Relaxed point defects in LaNi2Si2 (I4/mmm)

Each is one defect in a periodic cell, named by the atoms that it adds and removes. Nearby atoms may have rearranged, and its site needn't be the most stable one. Unless it was free, the lattice is the bulk crystal's, which may come from another functional.

One La vacancy (La11Ni24Si24), relaxed in r2SCAN:
59
Lattice="6.1449 6.1449 4.8515 4.0966 -4.0966 9.703 0 0 -19.4061" pbc="T T T"
Si 4.114 4.114 -15.87
La 2.068 2.068 -14.527
Si 0.002 0.002 -13.218
Si 4.116 4.116 -13.243
Ni 2.06 -0.036 -12.116
Ni 4.104 2.065 -12.129
Ni 6.132 4.118 -12.127
Si 2.082 -2.082 -11.013
Si 2.042 2.042 -11.026
Si 6.144 2.048 -11.021
Si 6.144 6.144 -10.988
La 0 0 -9.703
La 4.098 -0.024 -9.703
La 4.09 4.09 -9.674
Si 2.082 -2.082 -8.394
Si 2.045 2.045 -8.383
Si 6.158 2.039 -8.383
Ni 4.107 -2.084 -7.278
Ni 2.066 -0.028 -7.29
Ni 6.161 -0.016 -7.277
Ni 4.109 2.036 -7.277
Ni 8.229 2.038 -7.277
Ni 6.173 4.079 -7.265
Si 4.106 -0.013 -6.171
Si 4.1 4.1 -6.172
La 2.048 -2.048 -4.852
La 6.169 2.047 -4.852
La 2.055 2.055 -4.881
Si 0.001 0.001 -3.566
Si 4.097 0.001 -3.533
Si 4.103 4.103 -3.528
Ni 4.061 -2.036 -2.413
Ni 2.027 0.013 -2.428
Ni 6.162 0.007 -2.426
Ni 4.079 2.041 -2.426
Ni 8.214 2.035 -2.424
Ni 6.181 4.085 -2.439
Si 2.014 -2.015 -1.309
Si 2.028 2.028 -1.312
Si 6.144 2.048 -1.318
Si 6.143 6.143 -1.336
La 4.072 0.001 0
La 4.076 4.076 -0.028
Si 2.015 -2.014 1.309
Si 2.031 2.031 1.315
Si 6.135 2.061 1.32
Ni 4.068 -2.03 2.413
Ni 2.013 0.011 2.426
Ni 6.132 0.013 2.426
Ni 4.081 2.064 2.426
Ni 8.175 2.077 2.439
Ni 6.134 4.132 2.426
Si 4.084 0.01 3.532
La 2.048 -2.048 4.852
La 6.144 2.073 4.851
Si 4.097 0.001 6.17
Ni 4.11 -2.069 7.275
Ni 6.137 -0.017 7.277
Ni 8.181 2.084 7.264

One Ni vacancy (La12Ni23Si24), relaxed in r2SCAN:
59
Lattice="6.1449 6.1449 4.8515 4.0966 -4.0966 9.703 0 0 -19.4061" pbc="T T T"
Si 4.131 4.105 -15.86
Si 4.088 4.062 -13.249
Ni 2.046 -0.003 -12.129
Ni 4.092 2.019 -12.127
Ni 6.145 4.055 -12.137
Si 2.044 -2.041 -10.988
Si 2.055 2.042 -11.02
Si 6.129 2.025 -11.003
Si 6.152 6.092 -11.048
La 4.097 4.092 -9.717
La 4.098 -4.073 -9.639
La 4.094 -0.029 -9.634
Si 6.149 2.06 -8.381
Ni 2.005 0.043 -7.277
Ni 6.188 0.023 -7.273
Ni 4.092 2.089 -7.285
Ni 8.193 2.054 -7.26
Ni 6.136 4.113 -7.278
Si 4.096 0.055 -6.192
La 2.078 -2.046 -4.92
La 6.122 -2.049 -4.916
La 6.139 2.054 -4.852
Si 4.106 -4.085 -3.568
Si 4.089 0.004 -3.566
Si 0.007 -0.007 -3.534
Si 8.138 4.097 -3.511
Ni 4.11 -2.035 -2.439
Ni 2.051 0.002 -2.426
Ni 6.139 0 -2.443
Ni 8.17 2.006 -2.43
Ni 4.08 2.057 -2.425
Ni 6.104 4.101 -2.418
Si 2.057 -2.04 -1.315
Si 6.133 2.044 -1.322
La 4.091 -4.091 0.002
La 4.104 -0.001 0
La 4.102 4.096 0.014
Si 6.145 -2.026 1.304
Si 2.101 2.041 1.344
Si 6.168 2.064 1.3
Ni 4.097 -2.048 2.426
Ni 2.09 -0.042 2.426
Ni 6.152 0.021 2.421
Ni 4.138 2.048 2.434
Ni 8.212 2.063 2.408
Ni 6.174 4.101 2.424
Si 4.115 -0.001 3.547
Si 8.189 0.021 3.536
La 6.139 -2.042 4.85
La 6.144 2.049 4.852
Si 4.088 -0.009 6.166
Si 8.172 0.004 6.167
Si 8.194 4.079 6.156
Ni 4.083 -2.062 7.291
Ni 6.13 -0.019 7.295
Ni 8.172 2.042 7.282
Si 6.134 -2.058 8.419
Si 10.219 2.049 8.399
La 8.194 4.089 9.703

One Si vacancy (La12Ni24Si23), relaxed in r2SCAN:
59
Lattice="6.1449 6.1449 4.8515 4.0966 -4.0966 9.703 0 0 -19.4061" pbc="T T T"
Si 4.099 4.099 -15.838
La 1.985 -1.971 -14.642
La 1.987 1.987 -14.623
La 6.136 6.136 -14.408
Si 4.073 4.073 -13.2
Si 0.022 0.022 -13.044
Ni 6.141 3.671 -12.297
Ni 2.128 -0.01 -12.095
Ni 4.093 1.996 -12.109
Si 2.068 -2.059 -11.007
Si 2.054 2.054 -11.006
Si 6.154 1.916 -10.95
La 4.193 4.193 -9.802
La 0.019 0.019 -9.669
La 4.098 0.004 -9.689
Si 2.098 2.098 -8.411
Si 6.155 2.072 -8.403
Si 2.038 -2.038 -8.321
Ni 4.076 -1.615 -7.428
Ni 8.198 2.039 -7.273
Ni 4.114 2.155 -7.291
Ni 6.153 0.034 -7.237
Ni 2.026 0.07 -7.244
Ni 6.194 4.071 -7.249
Si 4.096 0.152 -6.103
Si 4.152 4.152 -6.146
La 2.125 -2.112 -4.939
La 2.057 2.057 -4.83
La 6.141 2.064 -4.841
Si 4.064 0.017 -3.551
Si 4.094 4.094 -3.532
Ni 7.768 2.044 -2.594
Ni 4.087 -1.968 -2.392
Ni 2.007 -0.015 -2.428
Ni 6.093 -0.003 -2.406
Ni 4.013 2.061 -2.411
Ni 6.102 4.121 -2.38
Si 2.037 -2.029 -1.304
Si 2.002 2.002 -1.291
Si 6.144 6.144 -1.252
Si 6.013 2.058 -1.247
La 4.1 0.002 0.014
La 4.072 4.072 0.049
Si 6.168 2.058 1.3
Si 6.133 6.133 1.282
Si 2.059 -2.059 1.382
Si 2.028 2.028 1.403
Ni 2.481 -0.021 2.275
Ni 6.251 0.018 2.413
Ni 6.135 4.102 2.43
Ni 4.166 -2.071 2.459
Ni 4.13 2.056 2.466
Ni 8.167 2.097 2.454
Si 4.248 -0.001 3.6
La 6.161 2.044 4.862
Si 4.114 -0.032 6.152
Ni 4.081 -2.09 7.275
Ni 6.158 -0.083 7.292
Ni 8.217 2.006 7.324
